Relaxed structures from a DFT study of an adlayer of HCOO on Ir(211)

They can include metastable forms and reference structures, such as a clean host or a free molecule. Learned potentials proposed many of the starting structures, and made any amorphous part.

A slab (C5H5Ir72O10), relaxed in rev-vdW-DF2 with the first 36 atoms held:
92
Lattice="10.5678 0 0 -2.1136 10.3543 0 0 0 25" pbc="T T F"
Ir 9.511 0.863 6
Ir 7.397 2.589 6
Ir 5.284 4.314 6
Ir 3.17 6.04 6
Ir 1.057 7.766 6
Ir -1.057 9.492 6
Ir 3.523 0 6.788
Ir 1.409 1.726 6.788
Ir -0.705 3.451 6.788
Ir 7.75 5.177 6.788
Ir 5.636 6.903 6.788
Ir 3.523 8.629 6.788
Ir 5.988 0.863 7.575
Ir 3.875 2.589 7.575
Ir 1.761 4.314 7.575
Ir -0.352 6.04 7.575
Ir 8.102 7.766 7.575
Ir 5.988 9.492 7.575
Ir 0 0 8.363
Ir 8.454 1.726 8.363
Ir 6.341 3.451 8.363
Ir 4.227 5.177 8.363
Ir 2.114 6.903 8.363
Ir 0 8.629 8.363
Ir 2.466 0.863 9.151
Ir 0.352 2.589 9.151
Ir 8.806 4.314 9.151
Ir 6.693 6.04 9.151
Ir 4.579 7.766 9.151
Ir 2.466 9.492 9.151
Ir 7.045 0 9.938
Ir 4.932 1.726 9.938
Ir 2.818 3.451 9.938
Ir 0.705 5.177 9.938
Ir -1.409 6.903 9.938
Ir 7.045 8.629 9.938
Ir 9.495 0.841 10.705
Ir 7.381 2.573 10.702
Ir 5.269 4.297 10.714
Ir 3.156 6.022 10.705
Ir 1.042 7.745 10.702
Ir -1.072 9.47 10.707
Ir 9.853 3.432 11.446
Ir 1.407 1.695 11.486
Ir 7.721 5.165 11.482
Ir 5.631 6.877 11.475
Ir 3.496 8.625 11.479
Ir 1.387 10.327 11.484
Ir 5.983 0.855 12.307
Ir 3.864 2.585 12.296
Ir 1.776 4.329 12.309
Ir -0.344 6.036 12.289
Ir 8.111 7.758 12.321
Ir 6.008 9.502 12.296
Ir 10.565 0.005 13.078
Ir 8.474 1.745 13.112
Ir 6.356 3.447 13.087
Ir 4.233 5.197 13.098
Ir 2.133 6.91 13.099
Ir -0.003 8.622 13.064
Ir 2.453 0.845 13.827
Ir 0.343 2.592 13.76
Ir 8.806 4.28 13.758
Ir 6.691 6.04 13.816
Ir 4.562 7.78 13.753
Ir 2.463 9.486 13.831
Ir 4.956 1.75 14.525
Ir 2.794 3.445 14.538
Ir 0.674 5.129 14.538
Ir -1.385 6.866 14.534
Ir 4.917 10.344 14.547
Ir 7.01 8.582 14.632
O 1.866 9.102 15.842
O 2.26 0.258 15.853
O 6.287 5.574 15.854
O 7.708 9.979 16.089
O 7.765 0.561 16.387
C 0.893 9.725 16.362
O 6.461 7.744 16.515
O 4.851 1.981 16.577
O 3.09 3.424 16.581
O 0.638 5.411 16.59
O -1.113 6.864 16.59
C 8.985 0.352 16.691
C 6.25 6.511 16.701
C 3.994 2.73 17.137
C -0.206 6.172 17.148
H 0.664 9.461 17.412
H 9.35 0.881 17.59
H 5.999 6.217 17.738
H 4.042 2.785 18.239
H -0.146 6.245 18.249

A slab (C6H6Ir72O12), relaxed in rev-vdW-DF2 with the first 36 atoms held:
96
Lattice="10.5678 0 0 -2.1136 10.3543 0 0 0 25" pbc="T T F"
Ir 9.511 0.863 6
Ir 7.397 2.589 6
Ir 5.284 4.314 6
Ir 3.17 6.04 6
Ir 1.057 7.766 6
Ir -1.057 9.492 6
Ir 3.523 0 6.788
Ir 1.409 1.726 6.788
Ir -0.705 3.451 6.788
Ir 7.75 5.177 6.788
Ir 5.636 6.903 6.788
Ir 3.523 8.629 6.788
Ir 5.988 0.863 7.575
Ir 3.875 2.589 7.575
Ir 1.761 4.314 7.575
Ir -0.352 6.04 7.575
Ir 8.102 7.766 7.575
Ir 5.988 9.492 7.575
Ir 0 0 8.363
Ir 8.454 1.726 8.363
Ir 6.341 3.451 8.363
Ir 4.227 5.177 8.363
Ir 2.114 6.903 8.363
Ir 0 8.629 8.363
Ir 2.466 0.863 9.151
Ir 0.352 2.589 9.151
Ir 8.806 4.314 9.151
Ir 6.693 6.04 9.151
Ir 4.579 7.766 9.151
Ir 2.466 9.492 9.151
Ir 7.045 0 9.938
Ir 4.932 1.726 9.938
Ir 2.818 3.451 9.938
Ir 0.705 5.177 9.938
Ir -1.409 6.903 9.938
Ir 7.045 8.629 9.938
Ir 9.501 0.847 10.7
Ir 7.384 2.575 10.7
Ir 5.274 4.298 10.7
Ir 3.157 6.027 10.7
Ir 1.047 7.75 10.7
Ir -1.07 9.478 10.7
Ir 1.392 1.705 11.517
Ir 9.845 3.427 11.488
Ir 7.733 5.156 11.517
Ir 5.617 6.878 11.488
Ir 3.506 8.608 11.517
Ir 1.39 10.33 11.488
Ir 5.985 0.854 12.318
Ir 3.865 2.58 12.3
Ir 1.758 4.306 12.318
Ir -0.362 6.031 12.3
Ir 8.099 7.757 12.318
Ir 5.979 9.483 12.3
Ir 0.004 0.002 13.07
Ir 8.451 1.721 13.051
Ir 6.344 3.453 13.07
Ir 4.224 5.173 13.051
Ir 2.117 6.905 13.07
Ir -0.004 8.624 13.051
Ir 2.463 0.847 13.828
Ir 0.348 2.593 13.83
Ir 8.804 4.298 13.828
Ir 6.688 6.045 13.83
Ir 4.577 7.75 13.828
Ir 2.461 9.496 13.83
Ir 7.065 0.023 14.543
Ir 4.966 1.766 14.54
Ir 2.838 3.474 14.543
Ir 0.738 5.217 14.54
Ir -1.389 6.925 14.543
Ir 7.079 8.669 14.54
O 2.239 0.233 15.84
O -0.236 2.213 15.83
O 8.58 3.684 15.84
O 6.105 5.665 15.83
O 4.353 7.136 15.84
O 1.878 9.116 15.83
C 9.343 2.809 16.348
C 5.116 6.26 16.348
C 0.888 9.711 16.348
O 4.815 1.934 16.595
O 3.074 3.403 16.596
O 0.588 5.386 16.595
O -1.153 6.854 16.596
O 6.929 8.838 16.595
O 5.188 10.306 16.596
C 3.949 2.674 17.155
C -0.278 6.127 17.155
C 6.063 9.578 17.155
H 9.112 2.53 17.394
H 4.885 5.981 17.394
H 0.658 9.432 17.394
H 3.962 2.689 18.259
H -0.264 6.142 18.259
H 6.077 9.593 18.259

A slab (C6H6Ir72O12), relaxed in rev-vdW-DF2 with the first 36 atoms held:
96
Lattice="10.5678 0 0 -2.1136 10.3543 0 0 0 25" pbc="T T F"
Ir 9.511 0.863 6
Ir 7.397 2.589 6
Ir 5.284 4.314 6
Ir 3.17 6.04 6
Ir 1.057 7.766 6
Ir -1.057 9.492 6
Ir 3.523 0 6.788
Ir 1.409 1.726 6.788
Ir -0.705 3.451 6.788
Ir 7.75 5.177 6.788
Ir 5.636 6.903 6.788
Ir 3.523 8.629 6.788
Ir 5.988 0.863 7.575
Ir 3.875 2.589 7.575
Ir 1.761 4.314 7.575
Ir -0.352 6.04 7.575
Ir 8.102 7.766 7.575
Ir 5.988 9.492 7.575
Ir 0 0 8.363
Ir 8.454 1.726 8.363
Ir 6.341 3.451 8.363
Ir 4.227 5.177 8.363
Ir 2.114 6.903 8.363
Ir 0 8.629 8.363
Ir 2.466 0.863 9.151
Ir 0.352 2.589 9.151
Ir 8.806 4.314 9.151
Ir 6.693 6.04 9.151
Ir 4.579 7.766 9.151
Ir 2.466 9.492 9.151
Ir 7.045 0 9.938
Ir 4.932 1.726 9.938
Ir 2.818 3.451 9.938
Ir 0.705 5.177 9.938
Ir -1.409 6.903 9.938
Ir 7.045 8.629 9.938
Ir 9.503 0.846 10.703
Ir 7.383 2.577 10.697
Ir 5.272 4.302 10.704
Ir 3.162 6.023 10.703
Ir 1.042 7.754 10.698
Ir -1.069 9.479 10.704
Ir 1.396 1.706 11.509
Ir 9.844 3.428 11.48
Ir 7.726 5.16 11.514
Ir 5.623 6.883 11.509
Ir 3.503 8.605 11.48
Ir 1.385 10.337 11.514
Ir 5.981 0.848 12.293
Ir 3.89 2.585 12.311
Ir 1.76 4.307 12.31
Ir -0.36 6.026 12.294
Ir 8.117 7.762 12.311
Ir 5.987 9.484 12.309
Ir 8.451 1.722 13.045
Ir 2.11 6.899 13.046
Ir 6.342 3.464 13.075
Ir 4.22 5.167 13.089
Ir 0.001 8.641 13.075
Ir 8.447 10.344 13.089
Ir 2.473 0.866 13.835
Ir 0.319 2.594 13.811
Ir 8.799 4.297 13.82
Ir 6.7 6.043 13.836
Ir 4.546 7.771 13.811
Ir 2.459 9.474 13.821
Ir 7.087 0.042 14.53
Ir 4.987 1.752 14.533
Ir 2.815 3.437 14.544
Ir 0.746 5.219 14.53
Ir -1.354 6.929 14.533
Ir 7.042 8.614 14.544
O -0.288 2.207 15.812
O 8.547 3.692 15.837
O 3.94 7.384 15.812
O 2.207 8.868 15.837
O 2.163 0.614 15.915
O 6.39 5.791 15.915
C 9.297 2.804 16.339
C 2.958 7.981 16.339
O 2.5 2.803 16.488
O 6.728 7.981 16.488
O 6.954 0.206 16.595
O 5.174 1.624 16.592
O 0.615 5.386 16.595
O -1.163 6.806 16.592
C 2.228 1.582 16.724
C 6.455 6.76 16.724
C 6.062 0.916 17.154
C -0.274 6.099 17.154
H 9.065 2.512 17.381
H 2.727 7.69 17.382
H 2.028 1.336 17.782
H 6.255 6.514 17.782
H 6.063 0.92 18.259
H -0.27 6.107 18.259

A slab (C6H6Ir72O12), relaxed in rev-vdW-DF2 with the first 36 atoms held:
96
Lattice="10.5678 0 0 -2.1136 10.3543 0 0 0 25" pbc="T T F"
Ir 9.511 0.863 6
Ir 7.397 2.589 6
Ir 5.284 4.314 6
Ir 3.17 6.04 6
Ir 1.057 7.766 6
Ir -1.057 9.492 6
Ir 3.523 0 6.788
Ir 1.409 1.726 6.788
Ir -0.705 3.451 6.788
Ir 7.75 5.177 6.788
Ir 5.636 6.903 6.788
Ir 3.523 8.629 6.788
Ir 5.988 0.863 7.575
Ir 3.875 2.589 7.575
Ir 1.761 4.314 7.575
Ir -0.352 6.04 7.575
Ir 8.102 7.766 7.575
Ir 5.988 9.492 7.575
Ir 0 0 8.363
Ir 8.454 1.726 8.363
Ir 6.341 3.451 8.363
Ir 4.227 5.177 8.363
Ir 2.114 6.903 8.363
Ir 0 8.629 8.363
Ir 2.466 0.863 9.151
Ir 0.352 2.589 9.151
Ir 8.806 4.314 9.151
Ir 6.693 6.04 9.151
Ir 4.579 7.766 9.151
Ir 2.466 9.492 9.151
Ir 7.045 0 9.938
Ir 4.932 1.726 9.938
Ir 2.818 3.451 9.938
Ir 0.705 5.177 9.938
Ir -1.409 6.903 9.938
Ir 7.045 8.629 9.938
Ir 9.498 0.846 10.703
Ir 7.387 2.57 10.7
Ir 5.27 4.292 10.704
Ir 3.159 6.023 10.697
Ir 1.042 7.749 10.693
Ir -1.071 9.478 10.699
Ir 1.399 1.706 11.51
Ir 9.845 3.431 11.513
Ir 7.729 5.147 11.482
Ir 5.634 6.874 11.482
Ir 3.497 8.617 11.479
Ir 1.386 10.332 11.484
Ir 5.987 0.847 12.298
Ir 3.868 2.585 12.331
Ir 1.76 4.326 12.298
Ir -0.365 6.028 12.303
Ir 8.089 7.764 12.293
Ir 6 9.506 12.308
Ir 0 8.611 13.037
Ir 0.006 0.005 13.074
Ir 8.46 1.727 13.073
Ir 6.336 3.447 13.059
Ir 4.227 5.179 13.069
Ir 2.138 6.907 13.078
Ir 2.49 0.845 13.821
Ir 0.35 2.589 13.823
Ir 8.8 4.321 13.828
Ir 6.683 6.025 13.823
Ir 4.584 7.764 13.755
Ir 2.462 9.465 13.819
Ir 4.979 1.745 14.539
Ir -1.382 6.939 14.526
Ir 7.024 8.626 14.539
Ir 4.936 10.332 14.54
Ir 2.798 3.438 14.638
Ir 0.707 5.238 14.551
O 2.209 0.072 15.803
O 0.019 2.109 15.847
O 8.213 3.942 15.833
O 6.486 5.442 15.85
O 1.939 9.081 15.838
O 3.544 4.861 16.051
C 0.893 9.598 16.329
C 7.233 4.553 16.355
O 1.488 5.793 16.383
O 2.092 2.768 16.528
O 6.941 0.187 16.594
O 5.208 1.663 16.594
O 9.076 7.173 16.586
O 7.278 8.571 16.588
C 0.931 2.291 16.7
C 2.719 5.6 16.656
C 8.186 7.887 17.145
C 6.087 0.934 17.154
H 7.001 4.277 17.401
H 0.646 9.279 17.36
H 3.108 6.155 17.528
H 0.679 2.003 17.738
H 8.21 7.918 18.25
H 6.109 0.96 18.258

A slab (C7H7Ir72O14), relaxed in rev-vdW-DF2 with the first 36 atoms held:
100
Lattice="10.5678 0 0 -2.1136 10.3543 0 0 0 25" pbc="T T F"
Ir 9.511 0.863 6
Ir 7.397 2.589 6
Ir 5.284 4.314 6
Ir 3.17 6.04 6
Ir 1.057 7.766 6
Ir -1.057 9.492 6
Ir 3.523 0 6.788
Ir 1.409 1.726 6.788
Ir -0.705 3.451 6.788
Ir 7.75 5.177 6.788
Ir 5.636 6.903 6.788
Ir 3.523 8.629 6.788
Ir 5.988 0.863 7.575
Ir 3.875 2.589 7.575
Ir 1.761 4.314 7.575
Ir -0.352 6.04 7.575
Ir 8.102 7.766 7.575
Ir 5.988 9.492 7.575
Ir 0 0 8.363
Ir 8.454 1.726 8.363
Ir 6.341 3.451 8.363
Ir 4.227 5.177 8.363
Ir 2.114 6.903 8.363
Ir 0 8.629 8.363
Ir 2.466 0.863 9.151
Ir 0.352 2.589 9.151
Ir 8.806 4.314 9.151
Ir 6.693 6.04 9.151
Ir 4.579 7.766 9.151
Ir 2.466 9.492 9.151
Ir 7.045 0 9.938
Ir 4.932 1.726 9.938
Ir 2.818 3.451 9.938
Ir 0.705 5.177 9.938
Ir -1.409 6.903 9.938
Ir 7.045 8.629 9.938
Ir 9.496 0.848 10.691
Ir 7.388 2.577 10.693
Ir 5.276 4.298 10.689
Ir 3.142 6.029 10.725
Ir 1.042 7.742 10.719
Ir -1.069 9.473 10.694
Ir 1.385 1.696 11.483
Ir 9.845 3.428 11.499
Ir 7.736 5.155 11.498
Ir 5.618 6.877 11.473
Ir 3.518 8.611 11.499
Ir 1.386 10.34 11.506
Ir 5.988 0.865 12.293
Ir 3.871 2.579 12.308
Ir 1.757 4.295 12.297
Ir -0.342 6.028 12.333
Ir 8.105 7.742 12.304
Ir 5.994 9.485 12.302
Ir 8.458 1.72 13.049
Ir 4.226 5.172 13.044
Ir 8.454 10.339 13.047
Ir 6.339 3.45 13.051
Ir 2.157 6.963 13.091
Ir -0.022 8.624 13.062
Ir 2.452 0.867 13.825
Ir 0.353 2.564 13.808
Ir 8.796 4.304 13.801
Ir 6.654 6.02 13.807
Ir 4.646 7.776 13.82
Ir 2.473 9.533 13.817
Ir 7.08 0.029 14.532
Ir 4.961 1.762 14.537
Ir 2.871 3.494 14.527
Ir 7.087 8.688 14.545
Ir 0.659 5.057 14.604
Ir 9.126 6.836 14.636
O 1.854 6.841 15.266
O 0.107 1.969 15.825
O 8.35 3.788 15.798
O 6.02 5.575 15.792
O 2.11 9.001 15.836
O 1.94 0.606 15.865
O 4.454 7.222 15.874
C 1.846 7.804 16.104
O -0.806 8.134 16.194
C 0.943 1.198 16.374
C 5.12 6.259 16.354
O 8.645 5.923 16.519
O 7.669 8.959 16.527
O 6.915 0.185 16.584
O 5.161 1.64 16.588
O 2.747 3.629 16.606
O 0.735 4.697 16.683
C 8.374 4.697 16.672
C -1.71 8.681 16.886
C 6.032 0.904 17.142
H 1.609 7.549 17.149
C 1.752 4.146 17.199
H 4.888 5.982 17.4
H 0.78 1.022 17.454
H 8.133 4.38 17.703
H -1.437 8.968 17.918
H 6.025 0.892 18.247
H 1.774 4.104 18.304

A slab (C7H7Ir72O14), relaxed in rev-vdW-DF2 with the first 36 atoms held:
100
Lattice="10.5678 0 0 -2.1136 10.3543 0 0 0 25" pbc="T T F"
Ir 9.511 0.863 6
Ir 7.397 2.589 6
Ir 5.284 4.314 6
Ir 3.17 6.04 6
Ir 1.057 7.766 6
Ir -1.057 9.492 6
Ir 3.523 0 6.788
Ir 1.409 1.726 6.788
Ir -0.705 3.451 6.788
Ir 7.75 5.177 6.788
Ir 5.636 6.903 6.788
Ir 3.523 8.629 6.788
Ir 5.988 0.863 7.575
Ir 3.875 2.589 7.575
Ir 1.761 4.314 7.575
Ir -0.352 6.04 7.575
Ir 8.102 7.766 7.575
Ir 5.988 9.492 7.575
Ir 0 0 8.363
Ir 8.454 1.726 8.363
Ir 6.341 3.451 8.363
Ir 4.227 5.177 8.363
Ir 2.114 6.903 8.363
Ir 0 8.629 8.363
Ir 2.466 0.863 9.151
Ir 0.352 2.589 9.151
Ir 8.806 4.314 9.151
Ir 6.693 6.04 9.151
Ir 4.579 7.766 9.151
Ir 2.466 9.492 9.151
Ir 7.045 0 9.938
Ir 4.932 1.726 9.938
Ir 2.818 3.451 9.938
Ir 0.705 5.177 9.938
Ir -1.409 6.903 9.938
Ir 7.045 8.629 9.938
Ir 9.493 0.849 10.71
Ir 7.388 2.561 10.718
Ir 5.257 4.301 10.72
Ir 3.161 6.02 10.714
Ir 1.047 7.75 10.686
Ir -1.069 9.478 10.681
Ir 1.399 1.702 11.494
Ir 9.843 3.443 11.5
Ir 7.727 5.151 11.476
Ir 5.628 6.883 11.503
Ir 3.501 8.612 11.498
Ir 1.386 10.327 11.483
Ir 5.968 0.851 12.304
Ir 3.862 2.576 12.331
Ir 1.755 4.31 12.306
Ir -0.35 6.037 12.302
Ir 8.091 7.766 12.28
Ir 5.981 9.496 12.326
Ir -0.012 8.617 13.019
Ir -2.103 10.347 13.048
Ir 8.484 1.775 13.068
Ir 6.336 3.449 13.07
Ir 4.265 5.212 13.081
Ir 2.102 6.908 13.059
Ir 2.466 0.834 13.822
Ir 0.369 2.58 13.809
Ir 8.802 4.364 13.818
Ir 6.735 6.039 13.818
Ir 4.58 7.786 13.813
Ir 2.431 9.475 13.819
Ir 4.956 1.75 14.544
Ir 0.709 5.198 14.537
Ir -1.351 6.975 14.52
Ir 7.074 8.644 14.528
Ir 2.741 3.353 14.614
Ir 4.842 10.254 14.612
O 8.356 1.468 15.242
O 4.042 5.035 15.276
O 2.16 0.152 15.814
O -0.11 1.995 15.817
O 4.149 7.217 15.82
O 1.826 9.072 15.82
O 8.323 4.062 15.874
O 6.591 5.536 15.894
C 9.335 1.506 16.066
C 3.945 6.013 16.094
C 0.813 9.639 16.324
C 7.367 4.684 16.415
O 5.081 1.582 16.617
O 0.741 4.918 16.599
O -1.447 7.225 16.587
O 7.341 8.647 16.584
O 2.298 3.249 16.661
O 4.455 10.206 16.675
H 9.154 1.084 17.07
H 3.679 5.765 17.137
C 8.252 7.964 17.145
C 5.789 0.7 17.197
C 1.43 4.018 17.171
H 0.569 9.335 17.361
H 7.193 4.464 17.487
H 8.295 8.022 18.247
H 5.71 0.672 18.3
H 1.262 3.903 18.258

A slab (C7H7Ir72O14), relaxed in rev-vdW-DF2 with the first 36 atoms held:
100
Lattice="10.5678 0 0 -2.1136 10.3543 0 0 0 25" pbc="T T F"
Ir 9.511 0.863 6
Ir 7.397 2.589 6
Ir 5.284 4.314 6
Ir 3.17 6.04 6
Ir 1.057 7.766 6
Ir -1.057 9.492 6
Ir 3.523 0 6.788
Ir 1.409 1.726 6.788
Ir -0.705 3.451 6.788
Ir 7.75 5.177 6.788
Ir 5.636 6.903 6.788
Ir 3.523 8.629 6.788
Ir 5.988 0.863 7.575
Ir 3.875 2.589 7.575
Ir 1.761 4.314 7.575
Ir -0.352 6.04 7.575
Ir 8.102 7.766 7.575
Ir 5.988 9.492 7.575
Ir 0 0 8.363
Ir 8.454 1.726 8.363
Ir 6.341 3.451 8.363
Ir 4.227 5.177 8.363
Ir 2.114 6.903 8.363
Ir 0 8.629 8.363
Ir 2.466 0.863 9.151
Ir 0.352 2.589 9.151
Ir 8.806 4.314 9.151
Ir 6.693 6.04 9.151
Ir 4.579 7.766 9.151
Ir 2.466 9.492 9.151
Ir 7.045 0 9.938
Ir 4.932 1.726 9.938
Ir 2.818 3.451 9.938
Ir 0.705 5.177 9.938
Ir -1.409 6.903 9.938
Ir 7.045 8.629 9.938
Ir 9.5 0.847 10.704
Ir 7.383 2.578 10.694
Ir 5.273 4.303 10.7
Ir 3.162 6.022 10.699
Ir 1.041 7.753 10.691
Ir -1.071 9.479 10.701
Ir 1.397 1.705 11.511
Ir 9.843 3.427 11.477
Ir 7.731 5.158 11.505
Ir 5.619 6.889 11.503
Ir 3.5 8.6 11.483
Ir 1.384 10.336 11.514
Ir 5.98 0.846 12.29
Ir 3.893 2.586 12.303
Ir 1.755 4.311 12.298
Ir -0.365 6.026 12.302
Ir 8.107 7.766 12.297
Ir 5.989 9.481 12.325
Ir 8.45 1.723 13.048
Ir 2.096 6.894 13.03
Ir 6.346 3.461 13.062
Ir 4.22 5.173 13.078
Ir -0.001 8.642 13.069
Ir 8.446 10.349 13.067
Ir 2.478 0.876 13.836
Ir 0.322 2.608 13.812
Ir 8.813 4.319 13.826
Ir 6.684 6.03 13.817
Ir 4.554 7.78 13.814
Ir 2.456 9.472 13.82
Ir 7.069 0.045 14.534
Ir 4.996 1.76 14.527
Ir 2.834 3.453 14.529
Ir -1.37 6.923 14.548
Ir 0.738 5.231 14.556
Ir 7.021 8.593 14.635
O -0.255 2.24 15.815
O 8.521 3.653 15.822
O 6.263 5.585 15.824
O 3.878 7.35 15.774
O 2.193 8.879 15.821
O 2.241 0.662 15.932
O 8.187 9.592 16.1
C 9.295 2.789 16.33
C 2.908 7.955 16.32
O 1.224 5.65 16.446
O -1.036 7.778 16.388
O 2.529 2.861 16.479
O 6.489 7.742 16.516
O 6.941 0.205 16.591
O 5.173 1.633 16.584
C 2.293 1.639 16.734
C 6.241 6.511 16.683
C -1.519 8.91 16.72
C 6.05 0.916 17.152
H 2.651 7.642 17.347
H 9.059 2.477 17.365
H -0.561 5.297 17.412
C 0.47 5.697 17.538
H 5.982 6.205 17.713
H -1.135 9.325 17.667
H 2.118 1.403 17.799
H 6.043 0.913 18.256
O 0.885 6.138 18.593

A slab (C7H7Ir72O14), relaxed in rev-vdW-DF2 with the first 36 atoms held:
100
Lattice="10.5678 0 0 -2.1136 10.3543 0 0 0 25" pbc="T T F"
Ir 9.511 0.863 6
Ir 7.397 2.589 6
Ir 5.284 4.314 6
Ir 3.17 6.04 6
Ir 1.057 7.766 6
Ir -1.057 9.492 6
Ir 3.523 0 6.788
Ir 1.409 1.726 6.788
Ir -0.705 3.451 6.788
Ir 7.75 5.177 6.788
Ir 5.636 6.903 6.788
Ir 3.523 8.629 6.788
Ir 5.988 0.863 7.575
Ir 3.875 2.589 7.575
Ir 1.761 4.314 7.575
Ir -0.352 6.04 7.575
Ir 8.102 7.766 7.575
Ir 5.988 9.492 7.575
Ir 0 0 8.363
Ir 8.454 1.726 8.363
Ir 6.341 3.451 8.363
Ir 4.227 5.177 8.363
Ir 2.114 6.903 8.363
Ir 0 8.629 8.363
Ir 2.466 0.863 9.151
Ir 0.352 2.589 9.151
Ir 8.806 4.314 9.151
Ir 6.693 6.04 9.151
Ir 4.579 7.766 9.151
Ir 2.466 9.492 9.151
Ir 7.045 0 9.938
Ir 4.932 1.726 9.938
Ir 2.818 3.451 9.938
Ir 0.705 5.177 9.938
Ir -1.409 6.903 9.938
Ir 7.045 8.629 9.938
Ir 9.496 0.851 10.687
Ir 7.387 2.572 10.686
Ir 5.256 4.299 10.723
Ir 3.145 6.017 10.742
Ir 1.047 7.747 10.706
Ir -1.067 9.478 10.679
Ir 1.387 1.702 11.475
Ir 9.848 3.427 11.501
Ir 7.734 5.142 11.478
Ir 5.638 6.878 11.496
Ir 3.517 8.612 11.498
Ir 1.384 10.338 11.501
Ir 5.974 0.858 12.297
Ir 3.853 2.575 12.336
Ir 1.745 4.3 12.322
Ir -0.352 6.02 12.325
Ir 8.102 7.756 12.279
Ir 5.994 9.5 12.306
Ir 8.448 1.723 13.046
Ir 6.331 3.436 13.047
Ir -0.011 8.628 13.04
Ir 8.451 10.341 13.017
Ir 4.274 5.225 13.08
Ir 2.142 6.957 13.076
Ir 2.442 0.852 13.827
Ir 0.341 2.551 13.811
Ir 8.787 4.291 13.81
Ir 6.749 6.019 13.817
Ir 4.645 7.808 13.824
Ir 2.459 9.515 13.823
Ir 7.072 0.035 14.537
Ir 4.95 1.742 14.545
Ir -1.386 6.951 14.521
Ir 7.093 8.67 14.524
Ir 2.738 3.347 14.629
Ir 0.592 5.064 14.624
O 4.039 5.05 15.25
O 1.771 6.822 15.297
O 1.777 0.364 15.796
O -0.014 1.79 15.778
O 8.252 3.841 15.811
O 1.969 8.994 15.835
O 6.631 5.44 15.887
O 4.393 7.192 15.856
C 4.128 5.99 16.108
C 1.626 7.817 16.091
C 0.746 0.913 16.284
C 7.339 4.507 16.372
O 6.912 0.18 16.59
O 5.176 1.655 16.602
O 9.087 7.155 16.591
O 7.318 8.589 16.586
O 2.331 3.247 16.701
O 0.526 4.647 16.679
H 1.191 7.605 17.084
C 8.204 7.88 17.148
C 6.04 0.907 17.154
C 1.374 3.888 17.232
H 3.963 5.709 17.163
H 0.467 0.581 17.303
H 7.134 4.247 17.429
H 6.038 0.895 18.259
H 1.267 3.769 18.327
H 8.215 7.897 18.253

A slab (C8H8Ir72O16), relaxed in rev-vdW-DF2 with the first 36 atoms held:
104
Lattice="10.5678 0 0 -2.1136 10.3543 0 0 0 25" pbc="T T F"
Ir 9.511 0.863 6
Ir 7.397 2.589 6
Ir 5.284 4.314 6
Ir 3.17 6.04 6
Ir 1.057 7.766 6
Ir -1.057 9.492 6
Ir 3.523 0 6.788
Ir 1.409 1.726 6.788
Ir -0.705 3.451 6.788
Ir 7.75 5.177 6.788
Ir 5.636 6.903 6.788
Ir 3.523 8.629 6.788
Ir 5.988 0.863 7.575
Ir 3.875 2.589 7.575
Ir 1.761 4.314 7.575
Ir -0.352 6.04 7.575
Ir 8.102 7.766 7.575
Ir 5.988 9.492 7.575
Ir 0 0 8.363
Ir 8.454 1.726 8.363
Ir 6.341 3.451 8.363
Ir 4.227 5.177 8.363
Ir 2.114 6.903 8.363
Ir 0 8.629 8.363
Ir 2.466 0.863 9.151
Ir 0.352 2.589 9.151
Ir 8.806 4.314 9.151
Ir 6.693 6.04 9.151
Ir 4.579 7.766 9.151
Ir 2.466 9.492 9.151
Ir 7.045 0 9.938
Ir 4.932 1.726 9.938
Ir 2.818 3.451 9.938
Ir 0.705 5.177 9.938
Ir -1.409 6.903 9.938
Ir 7.045 8.629 9.938
Ir 9.502 0.844 10.69
Ir 7.382 2.576 10.687
Ir 5.27 4.297 10.696
Ir 3.161 6.021 10.69
Ir 1.041 7.753 10.687
Ir -1.071 9.475 10.696
Ir 1.396 1.71 11.495
Ir 9.841 3.425 11.474
Ir 7.729 5.16 11.504
Ir 5.623 6.887 11.495
Ir 3.5 8.602 11.474
Ir 1.388 10.337 11.504
Ir 5.97 0.848 12.298
Ir 3.894 2.592 12.318
Ir 1.763 4.297 12.313
Ir -0.371 6.025 12.298
Ir 8.121 7.769 12.318
Ir 5.99 9.474 12.313
Ir 8.437 1.701 13.021
Ir 6.341 3.452 13.046
Ir 4.224 5.174 13.048
Ir 2.096 6.878 13.021
Ir 0 8.629 13.046
Ir 8.451 10.351 13.048
Ir 2.47 0.881 13.802
Ir 0.333 2.598 13.798
Ir 8.801 4.301 13.803
Ir 6.697 6.058 13.803
Ir 4.56 7.775 13.799
Ir 2.46 9.478 13.803
Ir 7.074 0.036 14.531
Ir 0.733 5.214 14.531
Ir 4.986 1.712 14.624
Ir 2.802 3.471 14.617
Ir -1.355 6.889 14.624
Ir 7.029 8.648 14.617
O 8.454 3.532 15.741
O 2.114 8.709 15.741
O 2.143 0.566 15.835
O -0.315 2.138 15.753
O 6.369 5.743 15.835
O 3.912 7.315 15.753
O 5.651 3.084 16.086
O 3.883 4.525 16.083
O -0.689 8.262 16.086
O 8.11 9.703 16.082
C 9.194 2.635 16.235
C 2.853 7.812 16.235
O 2.266 2.721 16.523
O 6.493 7.898 16.523
O 6.883 0.013 16.602
O 4.773 0.861 16.626
C 4.932 4.006 16.562
O 0.542 5.19 16.602
O 9 6.039 16.626
C -1.409 9.184 16.562
C 2.09 1.488 16.696
C 6.317 6.665 16.696
C 5.797 0.363 17.163
H 8.884 2.239 17.221
C -0.545 5.539 17.163
H 2.543 7.415 17.221
H 5.243 4.383 17.553
H -1.099 9.562 17.552
H 1.87 1.174 17.733
H 6.096 6.351 17.733
H 5.753 0.189 18.256
H -0.589 5.365 18.255
